Relaxed structures: Ia-3 Mg3P2(100) on I4/mmm BaO2(001)

1 cell of Mg3P2(100) on 10 of BaO2(001), with [010] along [130]; the film is strained by +0.1% and +0.1% in the plane and −0.1% along its normal. The learned potential PET-MAD placed the film on the substrate, for up to three pairs of terminations. DFT then relaxed up to 6 Å on each side of the interface, with the rest of the substrate held and the rest of the film rigid, and the same atoms of each slab alone.

The interface (60 Ba, 96 Mg, 120 O and 64 P atoms), relaxed in r2SCAN+rVV10:
340
Lattice="3.7904 11.3711 0 -11.3711 3.7904 0 0 0 60.48" pbc="T T F"
O -7.584 3.781 7.108
O -3.794 3.781 7.108
O -0.004 3.781 7.108
O -7.585 7.572 7.108
O -3.794 7.572 7.108
O -0.004 7.572 7.108
O -7.584 11.362 7.108
O -3.794 11.362 7.108
O -0.004 11.362 7.108
O 3.787 11.362 7.108
Ba -1.901 1.881 7.866
Ba -9.481 5.672 7.866
Ba -5.691 5.672 7.866
Ba -1.901 5.672 7.866
Ba 1.89 5.672 7.866
Ba -5.691 9.462 7.866
Ba -1.901 9.462 7.866
Ba 1.89 9.462 7.866
Ba -5.691 13.252 7.866
Ba -1.901 13.252 7.866
O -7.587 3.783 8.601
O -3.797 3.783 8.601
O -0.006 3.783 8.601
O -7.587 7.573 8.601
O -3.797 7.573 8.601
O -0.006 7.573 8.601
O -7.587 11.364 8.601
O -3.797 11.364 8.601
O -0.006 11.364 8.601
O 3.784 11.364 8.601
O -5.688 1.897 10.504
O -1.898 1.897 10.504
O -9.479 5.687 10.504
O -5.688 5.687 10.504
O -1.898 5.687 10.504
O 1.892 5.687 10.504
O -5.688 9.477 10.504
O -1.898 9.477 10.504
O 1.892 9.477 10.504
O -5.688 13.268 10.504
Ba -7.584 3.784 11.246
Ba -3.794 3.784 11.246
Ba -0.003 3.784 11.246
Ba -7.584 7.574 11.246
Ba -3.794 7.574 11.246
Ba -0.003 7.574 11.246
Ba -7.584 11.365 11.246
Ba -3.794 11.365 11.246
Ba -0.003 11.365 11.246
Ba 3.787 11.365 11.246
O -5.686 1.895 11.983
O -1.895 1.895 11.983
O -9.476 5.686 11.983
O -5.686 5.686 11.983
O -1.895 5.686 11.983
O 1.895 5.686 11.983
O -5.686 9.476 11.983
O -1.895 9.476 11.983
O 1.895 9.476 11.983
O -5.686 13.266 11.983
O 0 0 13.9
O -7.581 3.79 13.9
O -3.79 3.79 13.9
O 0 3.79 13.9
O -7.581 7.581 13.9
O -3.79 7.581 13.9
O 0 7.581 13.9
O -7.581 11.371 13.9
O -3.79 11.371 13.9
O 0 11.371 13.9
Ba -5.686 1.895 14.645
Ba -1.895 1.895 14.645
Ba -9.476 5.686 14.645
Ba -5.686 5.686 14.645
Ba -1.895 5.686 14.645
Ba 1.895 5.686 14.645
Ba -5.686 9.476 14.645
Ba -1.895 9.476 14.645
Ba 1.895 9.476 14.645
Ba -5.686 13.266 14.645
O 0 0 15.39
O -7.581 3.79 15.39
O -3.79 3.79 15.39
O 0 3.79 15.39
O -7.581 7.581 15.39
O -3.79 7.581 15.39
O 0 7.581 15.39
O -7.581 11.371 15.39
O -3.79 11.371 15.39
O 0 11.371 15.39
O -5.686 1.895 17.306
O -1.895 1.895 17.306
O -9.476 5.686 17.306
O -5.686 5.686 17.306
O -1.895 5.686 17.306
O 1.895 5.686 17.306
O -5.686 9.476 17.306
O -1.895 9.476 17.306
O 1.895 9.476 17.306
O -5.686 13.266 17.306
Ba 0 0 18.051
Ba -7.581 3.79 18.051
Ba -3.79 3.79 18.051
Ba 0 3.79 18.051
Ba -7.581 7.581 18.051
Ba -3.79 7.581 18.051
Ba 0 7.581 18.051
Ba -7.581 11.371 18.051
Ba -3.79 11.371 18.051
Ba 0 11.371 18.051
O -5.686 1.895 18.796
O -1.895 1.895 18.796
O -9.476 5.686 18.796
O -5.686 5.686 18.796
O -1.895 5.686 18.796
O 1.895 5.686 18.796
O -5.686 9.476 18.796
O -1.895 9.476 18.796
O 1.895 9.476 18.796
O -5.686 13.266 18.796
O 0 0 20.713
O -7.581 3.79 20.713
O -3.79 3.79 20.713
O 0 3.79 20.713
O -7.581 7.581 20.713
O -3.79 7.581 20.713
O 0 7.581 20.713
O -7.581 11.371 20.713
O -3.79 11.371 20.713
O 0 11.371 20.713
Ba -1.89 1.907 21.437
Ba -1.919 5.667 21.439
Ba -9.456 9.45 21.41
Ba -1.905 9.493 21.446
Ba 1.885 9.49 21.439
Ba -5.713 1.925 21.459
Ba -9.457 5.669 21.48
Ba -5.704 5.678 21.496
Ba -5.678 9.469 21.474
Ba -5.652 13.282 21.483
O -7.585 3.803 22.2
O -3.78 3.778 22.195
O 0.013 3.822 22.191
O -7.585 7.604 22.199
O -3.755 7.596 22.196
O 0.022 7.566 22.172
O -3.783 11.343 22.201
O 3.749 11.331 22.195
O -7.623 11.393 22.191
O 0.001 11.37 22.184
O -1.851 1.924 24.084
O -5.765 1.983 24.054
O -9.499 5.59 24.075
O -1.96 5.634 24.103
O -5.663 5.752 24.142
O -9.452 9.37 24.132
O -5.662 9.494 24.131
O -1.8 9.455 24.187
O -5.653 13.259 24.153
O 1.768 9.508 24.29
Ba -0.049 7.455 24.628
Ba -0.032 11.59 24.74
Ba -0.026 3.685 24.831
Ba -7.482 11.396 24.771
Ba -11.361 3.786 24.866
Ba -3.838 3.829 24.901
Ba -3.795 7.599 24.881
Ba -7.567 7.501 24.988
Ba -3.739 11.405 24.998
Ba -7.583 3.801 25.187
O -5.697 1.917 25.537
O -1.88 1.895 25.573
O -9.54 5.694 25.558
O -5.618 5.735 25.631
O -1.849 5.663 25.589
O -5.687 9.5 25.621
O -9.396 9.679 25.559
O -5.744 13.229 25.641
O -1.694 9.41 25.675
O 1.567 9.478 25.771
Mg -0.097 9.487 27.022
Mg 1.505 5.734 27.389
P -0.923 11.391 28.225
P -9.371 7.426 28.306
P -7.084 3.699 28.54
P 0.394 7.558 28.48
Mg -2.421 12.889 29.522
Mg -7.921 5.859 29.569
Mg 0.362 2.731 29.874
Mg -1.314 6.482 29.949
Mg 0.631 12.219 29.891
Mg 2.229 8.43 29.958
Mg -0.778 9.579 30.063
Mg -8.698 2.946 30.312
Mg -5.46 4.429 30.318
Mg -9.581 9.066 30.338
P -0.481 4.593 31.342
P -9.89 4.873 31.349
P -6.202 6.547 31.323
P 1.442 10.337 31.346
P -4.154 12.202 31.302
P -4.277 2.51 31.358
P -2.369 8.156 31.353
P -7.978 10.612 31.36
Mg -7.135 8.542 32.595
Mg -3.199 10.219 32.575
Mg 3.479 11.263 32.625
Mg -2.505 3.691 32.651
Mg -4.279 7.213 32.83
Mg -6.064 11.559 32.841
Mg -7.804 5.401 32.897
Mg -2.564 13.357 32.889
Mg 0.638 2.922 33.047
Mg -1.126 6.633 32.965
Mg 2.128 8.349 32.97
Mg 0.357 12.023 33.035
P -1.394 1.8 34.072
P -5.184 9.38 34.072
P -3.021 5.501 34.354
P -8.706 7.396 34.354
P -1.662 11.365 34.354
P -7.348 13.26 34.354
P -7.08 3.695 34.636
P 0.501 7.485 34.636
Mg -5.048 4.866 35.713
Mg 1.424 5.33 35.713
Mg -0.421 9.641 35.713
Mg -5.32 13.895 35.713
Mg -2.143 3.486 35.79
Mg -6.795 8.481 35.79
Mg -3.574 10.28 35.79
Mg 3.145 11.485 35.79
Mg -8.174 5.578 36.103
Mg -1.504 6.636 36.103
Mg 2.507 8.335 36.103
Mg -2.194 13.183 36.103
P -4.147 3.016 37.343
P -10.012 4.374 37.343
P -0.446 4.643 37.343
P -6.132 6.538 37.343
P -2.252 8.701 37.343
P -8.117 10.06 37.343
P 1.449 10.328 37.343
P -4.237 12.223 37.343
Mg 0.611 2.649 38.583
Mg -4.09 7.498 38.583
Mg -6.279 11.263 38.583
Mg 0.391 12.322 38.583
Mg -5.469 4.595 38.896
Mg 1.25 5.799 38.896
Mg -0.248 9.171 38.896
Mg -4.9 14.167 38.896
Mg -2.316 3.955 38.973
Mg -7.215 8.21 38.973
Mg -3.153 10.551 38.973
Mg 3.319 11.016 38.973
P -1.394 1.8 40.05
P -5.184 9.38 40.05
P -3.558 5.68 40.332
P -9.243 7.575 40.332
P -1.126 11.186 40.332
P -6.811 13.081 40.332
P -7.08 3.695 40.614
P 0.501 7.485 40.614
Mg -8.002 5.85 41.691
Mg -1.53 6.315 41.691
Mg 2.532 8.656 41.691
Mg -2.367 12.911 41.691
Mg 0.217 2.699 41.768
Mg -4.436 7.695 41.768
Mg -5.933 11.066 41.768
Mg 0.786 12.271 41.768
Mg -5.074 4.544 42.081
Mg 1.596 5.603 42.081
Mg -0.593 9.368 42.081
Mg -5.295 14.217 42.081
P -4.326 2.479 43.321
P -0.446 4.643 43.321
P -9.833 4.911 43.321
P -6.132 6.538 43.321
P -2.431 8.165 43.321
P 1.449 10.328 43.321
P -7.938 10.597 43.321
P -4.237 12.223 43.321
Mg -2.489 3.682 44.562
Mg -7.19 8.531 44.562
Mg -3.179 10.23 44.562
Mg 3.491 11.288 44.562
Mg -7.828 5.381 44.874
Mg -1.109 6.586 44.874
Mg 2.112 8.385 44.874
Mg -2.54 13.38 44.874
Mg 0.637 2.971 44.951
Mg -4.262 7.225 44.951
Mg -6.107 11.536 44.951
Mg 0.365 12 44.951
P -1.394 1.8 46.028
P -5.184 9.38 46.028
P -3.021 5.501 46.31
P -8.706 7.396 46.31
P -1.662 11.365 46.31
P -7.348 13.26 46.31
P -7.08 3.695 46.593
P 0.501 7.485 46.593
Mg -5.048 4.829 47.608
Mg -5.319 13.928 47.606
Mg -6.811 8.524 47.692
Mg -3.556 10.236 47.692
Mg -2.133 3.519 47.762
Mg 1.399 5.311 47.837
Mg -0.393 9.663 47.841
Mg 3.139 11.454 47.762
Mg -8.153 5.599 48.033
Mg -1.449 6.656 48.044
Mg 2.449 8.317 48.042
Mg -2.216 13.159 48.035
P -4.229 3.004 49.277
P -9.927 4.382 49.28
P -0.533 4.68 49.304
P -6.122 6.548 49.329
P -2.323 8.718 49.312
P -8.044 10.048 49.31
P 1.539 10.295 49.304
P -4.251 12.211 49.324
Mg -3.031 1.063 50.287
Mg 0.25 2.543 50.285
Mg -3.736 6.981 50.306
Mg -6.638 11.789 50.307
Mg -5.401 4.606 50.757
Mg -6.83 8.497 50.751
Mg -3.551 10.263 50.75
Mg -4.96 14.152 50.759
Mg -2.165 3.94 51.113
Mg 3.183 11.042 51.105
P -1.39 1.804 51.991
P -3.724 5.389 52.349
P -6.642 13.376 52.353
P -5.191 9.377 52.504
Mg -4.289 7.367 53.376
Mg -6.098 11.389 53.371

The strained slab of Ia-3 Mg3P2(100) alone (96 Mg and 64 P atoms), relaxed in r2SCAN+rVV10:
160
Lattice="3.7904 11.3711 0 -11.3711 3.7904 0 0 0 40.32" pbc="T T F"
Mg 1.369 5.503 7.057
Mg -0.396 9.484 7.066
P 0.492 7.494 8.021
P -9.395 7.34 8.117
P -0.985 11.449 8.117
P -7.085 3.71 8.451
Mg -7.892 5.839 9.377
Mg -2.485 12.953 9.378
Mg 0.317 2.732 9.71
Mg -1.164 6.599 9.74
Mg 2.147 8.4 9.738
Mg 0.677 12.265 9.708
Mg -9.457 8.946 10.134
Mg -0.933 9.854 10.144
Mg -8.697 2.976 10.187
Mg -5.473 4.442 10.188
P -4.254 2.511 11.2
P -0.445 4.653 11.152
P -9.918 4.904 11.202
P -6.224 6.589 11.169
P -2.37 8.159 11.177
P 1.432 10.344 11.153
P -8.012 10.631 11.175
P -4.157 12.2 11.168
Mg -7.147 8.568 12.443
Mg -3.238 10.221 12.446
Mg -2.48 3.717 12.464
Mg 3.468 11.28 12.464
Mg -7.818 5.422 12.726
Mg -4.299 7.216 12.665
Mg -6.083 11.573 12.662
Mg -2.564 13.366 12.727
Mg -1.128 6.64 12.795
Mg 2.117 8.356 12.795
Mg 0.633 2.947 12.875
Mg 0.356 12.05 12.876
P -1.401 1.813 13.903
P -5.192 9.394 13.903
P -3.028 5.514 14.186
P -8.713 7.409 14.186
P -1.67 11.378 14.186
P -7.355 13.274 14.186
P -7.087 3.708 14.468
P 0.494 7.499 14.468
Mg -5.056 4.879 15.545
Mg 1.416 5.343 15.545
Mg -0.429 9.654 15.545
Mg -5.328 13.909 15.545
Mg -2.15 3.499 15.622
Mg -6.802 8.494 15.622
Mg -3.581 10.293 15.622
Mg 3.138 11.498 15.622
Mg -8.182 5.591 15.934
Mg -1.512 6.649 15.934
Mg 2.499 8.348 15.934
Mg -2.202 13.197 15.934
P -4.155 3.029 17.175
P -10.019 4.387 17.175
P -0.454 4.656 17.175
P -6.139 6.551 17.175
P -2.259 8.715 17.175
P -8.124 10.073 17.175
P 1.441 10.341 17.175
P -4.244 12.236 17.175
Mg 0.604 2.662 18.415
Mg -4.097 7.511 18.415
Mg -6.286 11.276 18.415
Mg 0.384 12.335 18.415
Mg -5.476 4.608 18.727
Mg 1.243 5.813 18.727
Mg -0.255 9.184 18.727
Mg -4.907 14.18 18.727
Mg -2.324 3.968 18.805
Mg -7.223 8.223 18.805
Mg -3.16 10.565 18.805
Mg 3.311 11.029 18.805
P -1.401 1.813 19.882
P -5.192 9.394 19.882
P -3.565 5.693 20.164
P -9.251 7.588 20.164
P -1.133 11.199 20.164
P -6.818 13.095 20.164
P -7.087 3.708 20.446
P 0.494 7.499 20.446
Mg -8.009 5.864 21.523
Mg -1.537 6.328 21.523
Mg 2.525 8.669 21.523
Mg -2.374 12.924 21.523
Mg 0.209 2.712 21.6
Mg -4.443 7.708 21.6
Mg -5.94 11.08 21.6
Mg 0.778 12.285 21.6
Mg -5.081 4.558 21.913
Mg 1.589 5.616 21.913
Mg -0.601 9.381 21.913
Mg -5.302 14.23 21.913
P -4.333 2.492 23.153
P -0.454 4.656 23.153
P -9.84 4.924 23.153
P -6.139 6.551 23.153
P -2.438 8.178 23.153
P 1.441 10.341 23.153
P -7.945 10.61 23.153
P -4.244 12.236 23.153
Mg -2.496 3.696 24.393
Mg -7.197 8.544 24.393
Mg -3.186 10.243 24.393
Mg 3.484 11.301 24.393
Mg -7.836 5.394 24.706
Mg -1.117 6.599 24.706
Mg 2.104 8.398 24.706
Mg -2.548 13.393 24.706
Mg 0.63 2.984 24.783
Mg -4.269 7.238 24.783
Mg -6.114 11.549 24.783
Mg 0.358 12.013 24.783
P -1.401 1.813 25.86
P -5.192 9.394 25.86
P -3.028 5.514 26.142
P -8.713 7.409 26.142
P -1.67 11.378 26.142
P -7.355 13.274 26.142
P -7.087 3.708 26.424
P 0.494 7.499 26.424
Mg -5.056 4.842 27.439
Mg -5.326 13.941 27.438
Mg -6.819 8.538 27.524
Mg -3.564 10.249 27.524
Mg -2.14 3.532 27.594
Mg 3.132 11.467 27.594
Mg 1.391 5.325 27.669
Mg -0.4 9.676 27.673
Mg -8.161 5.612 27.865
Mg -1.456 6.67 27.875
Mg 2.442 8.33 27.874
Mg -2.223 13.172 27.867
P -4.237 3.018 29.109
P -9.934 4.396 29.112
P -0.54 4.693 29.135
P -2.33 8.731 29.144
P -8.052 10.062 29.142
P 1.532 10.308 29.136
P -6.13 6.561 29.16
P -4.259 12.224 29.156
Mg -3.038 1.076 30.119
Mg 0.243 2.556 30.117
Mg -3.743 6.994 30.137
Mg -6.646 11.802 30.139
Mg -5.408 4.619 30.589
Mg -6.838 8.51 30.583
Mg -3.559 10.276 30.582
Mg -4.968 14.165 30.591
Mg -2.172 3.953 30.945
Mg 3.175 11.055 30.937
P -1.397 1.817 31.823
P -3.731 5.403 32.181
P -6.649 13.389 32.185
P -5.199 9.391 32.336
Mg -4.296 7.38 33.208
Mg -6.106 11.403 33.203

The interface (60 Ba, 96 Mg, 120 O and 64 P atoms), relaxed in r2SCAN+rVV10:
340
Lattice="3.7904 11.3711 0 -11.3711 3.7904 0 0 0 60.48" pbc="T T F"
O -7.584 3.781 7.199
O -3.794 3.781 7.199
O -0.004 3.781 7.199
O -7.585 7.572 7.199
O -3.794 7.572 7.199
O -0.004 7.572 7.199
O -7.584 11.362 7.199
O -3.794 11.362 7.199
O -0.004 11.362 7.199
O 3.787 11.362 7.199
Ba -1.901 1.881 7.958
Ba -9.481 5.672 7.958
Ba -5.691 5.672 7.958
Ba -1.901 5.672 7.958
Ba 1.89 5.672 7.958
Ba -5.691 9.462 7.958
Ba -1.901 9.462 7.958
Ba 1.89 9.462 7.958
Ba -5.691 13.252 7.958
Ba -1.901 13.252 7.958
O -7.587 3.783 8.693
O -3.797 3.783 8.693
O -0.006 3.783 8.693
O -7.587 7.573 8.693
O -3.797 7.573 8.693
O -0.006 7.573 8.693
O -7.587 11.364 8.693
O -3.797 11.364 8.693
O -0.006 11.364 8.693
O 3.784 11.364 8.693
O -5.688 1.897 10.596
O -1.898 1.897 10.596
O -9.479 5.687 10.596
O -5.688 5.687 10.596
O -1.898 5.687 10.596
O 1.892 5.687 10.596
O -5.688 9.477 10.596
O -1.898 9.477 10.596
O 1.892 9.477 10.596
O -5.688 13.268 10.596
Ba -7.584 3.784 11.338
Ba -3.794 3.784 11.338
Ba -0.003 3.784 11.338
Ba -7.584 7.574 11.338
Ba -3.794 7.574 11.338
Ba -0.003 7.574 11.338
Ba -7.584 11.365 11.338
Ba -3.794 11.365 11.338
Ba -0.003 11.365 11.338
Ba 3.787 11.365 11.338
O -5.686 1.895 12.075
O -1.895 1.895 12.075
O -9.476 5.686 12.075
O -5.686 5.686 12.075
O -1.895 5.686 12.075
O 1.895 5.686 12.075
O -5.686 9.476 12.075
O -1.895 9.476 12.075
O 1.895 9.476 12.075
O -5.686 13.266 12.075
O 0 0 13.992
O -7.581 3.79 13.992
O -3.79 3.79 13.992
O 0 3.79 13.992
O -7.581 7.581 13.992
O -3.79 7.581 13.992
O 0 7.581 13.992
O -7.581 11.371 13.992
O -3.79 11.371 13.992
O 0 11.371 13.992
Ba -5.686 1.895 14.737
Ba -1.895 1.895 14.737
Ba -9.476 5.686 14.737
Ba -5.686 5.686 14.737
Ba -1.895 5.686 14.737
Ba 1.895 5.686 14.737
Ba -5.686 9.476 14.737
Ba -1.895 9.476 14.737
Ba 1.895 9.476 14.737
Ba -5.686 13.266 14.737
O 0 0 15.482
O -7.581 3.79 15.482
O -3.79 3.79 15.482
O 0 3.79 15.482
O -7.581 7.581 15.482
O -3.79 7.581 15.482
O 0 7.581 15.482
O -7.581 11.371 15.482
O -3.79 11.371 15.482
O 0 11.371 15.482
O -5.686 1.895 17.398
O -1.895 1.895 17.398
O -9.476 5.686 17.398
O -5.686 5.686 17.398
O -1.895 5.686 17.398
O 1.895 5.686 17.398
O -5.686 9.476 17.398
O -1.895 9.476 17.398
O 1.895 9.476 17.398
O -5.686 13.266 17.398
Ba 0 0 18.143
Ba -7.581 3.79 18.143
Ba -3.79 3.79 18.143
Ba 0 3.79 18.143
Ba -7.581 7.581 18.143
Ba -3.79 7.581 18.143
Ba 0 7.581 18.143
Ba -7.581 11.371 18.143
Ba -3.79 11.371 18.143
Ba 0 11.371 18.143
O -5.686 1.895 18.888
O -1.895 1.895 18.888
O -9.476 5.686 18.888
O -5.686 5.686 18.888
O -1.895 5.686 18.888
O 1.895 5.686 18.888
O -5.686 9.476 18.888
O -1.895 9.476 18.888
O 1.895 9.476 18.888
O -5.686 13.266 18.888
O 0 0 20.804
O -7.581 3.79 20.804
O -3.79 3.79 20.804
O 0 3.79 20.804
O -7.581 7.581 20.804
O -3.79 7.581 20.804
O 0 7.581 20.804
O -7.581 11.371 20.804
O -3.79 11.371 20.804
O 0 11.371 20.804
Ba -5.702 1.926 21.522
Ba -1.888 1.918 21.544
Ba -1.919 5.66 21.545
Ba -9.455 9.45 21.526
Ba -1.886 9.48 21.536
Ba 1.893 9.473 21.544
Ba -9.461 5.686 21.577
Ba -5.694 5.683 21.569
Ba -5.701 9.468 21.573
Ba -5.677 13.268 21.57
O -7.603 3.793 22.289
O -3.788 3.768 22.289
O -0.002 3.805 22.284
O -7.574 7.578 22.288
O -3.746 7.622 22.284
O -0.007 7.572 22.271
O -3.776 11.33 22.286
O -7.6 11.4 22.289
O 0.003 11.371 22.27
O 3.762 11.352 22.285
O -5.657 5.776 24.149
O -9.407 9.401 24.126
O -1.98 13.278 24.09
O -1.844 1.942 24.218
O -9.508 5.632 24.225
O -1.965 5.622 24.206
O -5.687 9.51 24.249
O -5.707 13.235 24.25
O 1.767 9.517 24.289
O -1.768 9.441 24.371
Ba 0.016 7.345 24.784
Ba -0.025 11.596 24.777
Ba -3.798 7.58 24.919
Ba -3.804 11.406 24.942
Ba -7.581 15.149 24.926
Ba 0.019 3.749 24.955
Ba -7.605 11.337 24.992
Ba -7.554 3.816 25.075
Ba -3.862 3.829 25.091
Ba -7.587 7.558 25.097
O -5.649 5.752 25.635
O -9.456 9.457 25.61
O -1.952 13.24 25.573
O -1.869 1.906 25.708
O -9.529 5.645 25.715
O -1.92 5.675 25.695
O -5.639 9.513 25.74
O -5.733 13.24 25.74
O 1.668 9.55 25.771
O -1.6 9.44 25.852
Mg 0.066 9.453 27.018
P -5.821 3.794 28.073
P 0.881 7.524 28.247
P -0.515 11.313 28.517
P -8.142 7.559 28.578
Mg -7.236 5.329 29.317
Mg -9.047 9.733 29.406
Mg -5.611 1.9 29.594
Mg -2.513 0.997 29.799
Mg -4.355 4.615 29.772
Mg -2.317 10.289 29.834
Mg -0.664 6.65 29.859
Mg 0.669 9.375 29.975
Mg -9.741 6.75 30.276
Mg -6.501 8.331 30.259
Mg -6.212 13.247 30.71
P -7.225 10.636 31.141
P 2.585 10.652 31.146
P -3.627 12.033 31.108
P -9.014 4.464 31.152
P -3.399 2.777 31.294
P 0.483 4.929 31.326
P -5.333 6.392 31.32
P -1.468 8.529 31.38
Mg -1.368 3.746 32.522
Mg -7.816 2.666 32.572
Mg -3.514 7.552 32.556
Mg -8.364 12.438 32.603
Mg -7.387 5.795 32.769
Mg -8.825 9.311 32.782
Mg -5.354 11.019 32.835
Mg 1.14 12.179 32.84
Mg -10.864 4.08 32.864
Mg -4.446 4.515 32.923
Mg -2.224 10.544 32.857
Mg -0.403 6.776 32.973
P -2.425 5.656 33.996
P -6.215 13.237 33.996
P -0.798 1.955 34.279
P -6.484 3.85 34.279
P 1.634 7.462 34.279
P -4.052 9.357 34.279
P -8.111 7.551 34.561
P -0.53 11.342 34.561
Mg -5.242 2.126 35.638
Mg -10.142 6.38 35.638
Mg -6.079 8.722 35.638
Mg 0.393 9.186 35.638
Mg -1.676 3.97 35.715
Mg -3.174 7.342 35.715
Mg -7.826 12.337 35.715
Mg -4.605 14.136 35.715
Mg -2.315 0.82 36.027
Mg -7.016 5.669 36.027
Mg -9.205 9.434 36.027
Mg -2.535 10.492 36.027
P -3.373 2.813 37.268
P 0.328 4.44 37.268
P -9.058 4.708 37.268
P -5.178 6.872 37.268
P -1.477 8.499 37.268
P 2.223 10.126 37.268
P -7.163 10.394 37.268
P -3.283 12.558 37.268
Mg -11.1 3.748 38.508
Mg -4.43 4.807 38.508
Mg -0.42 6.505 38.508
Mg -5.121 11.354 38.508
Mg -9.721 6.652 38.82
Mg -6.5 8.451 38.82
Mg 0.219 9.656 38.82
Mg -1.279 13.028 38.82
Mg -7.975 3.037 38.898
Mg -1.503 3.501 38.898
Mg -3.347 7.811 38.898
Mg -8.246 12.066 38.898
P -2.425 5.656 39.974
P -6.215 13.237 39.974
P -0.261 1.776 40.257
P -5.947 3.671 40.257
P 1.097 7.641 40.257
P -4.589 9.536 40.257
P -8.111 7.551 40.539
P -0.53 11.342 40.539
Mg -2.289 1.141 41.616
Mg -7.188 5.396 41.616
Mg -9.033 9.707 41.616
Mg -2.561 10.171 41.616
Mg -4.036 4.757 41.693
Mg -0.814 6.556 41.693
Mg -5.466 11.551 41.693
Mg -6.964 14.923 41.693
Mg -5.415 1.853 42.005
Mg -10.116 6.702 42.005
Mg -6.105 8.401 42.005
Mg 0.565 9.459 42.005
P -3.373 2.813 43.246
P -9.058 4.708 43.246
P 0.507 4.977 43.246
P -5.357 6.335 43.246
P -1.477 8.499 43.246
P -7.163 10.394 43.246
P 2.402 10.662 43.246
P -3.462 12.021 43.246
Mg -8 2.715 44.486
Mg -1.33 3.773 44.486
Mg -3.52 7.539 44.486
Mg -8.221 12.387 44.486
Mg -7.362 5.865 44.799
Mg -8.859 9.237 44.799
Mg -2.14 10.442 44.799
Mg 1.081 12.241 44.799
Mg -10.928 4.021 44.876
Mg -4.456 4.485 44.876
Mg -0.394 6.827 44.876
Mg -5.293 11.081 44.876
P -2.425 5.656 45.953
P -6.215 13.237 45.953
P -0.798 1.955 46.235
P -6.484 3.85 46.235
P 1.634 7.462 46.235
P -4.052 9.357 46.235
P -8.111 7.551 46.517
P -0.53 11.342 46.517
Mg -10.131 6.436 47.51
Mg -6.09 8.694 47.587
Mg 0.33 9.127 47.639
Mg -4.508 14.013 47.627
Mg -5.165 2.2 47.67
Mg -1.699 3.88 47.726
Mg -7.886 12.386 47.658
Mg -3.177 7.427 47.755
Mg -2.163 0.761 47.887
Mg -7.027 5.658 47.95
Mg -2.723 10.549 47.913
Mg -9.156 9.458 48.007
P -9.09 4.662 49.099
P 0.374 4.445 49.194
P -5.242 6.83 49.181
P -7.123 10.45 49.208
P -1.517 8.788 49.345
P -3.296 2.546 49.367
P 2.063 10.136 49.36
P -3.105 12.547 49.39
Mg -0.534 11.333 49.75
Mg -0.793 6.468 50.136
Mg -4.035 4.906 50.175
Mg -11.212 3.865 50.469
Mg -8.182 2.934 50.626
Mg -9.818 6.545 50.631
Mg -7.981 12.219 50.692
Mg -6.159 8.617 50.766
Mg -4.779 11.259 50.989
Mg -1.515 3.494 51.105
Mg -3.219 7.955 51.286
P -2.38 5.667 51.817
P -6.165 13.278 52.016
P -0.02 1.92 52.29
P -4.733 9.394 52.502
Mg -10.562 3.791 53.32
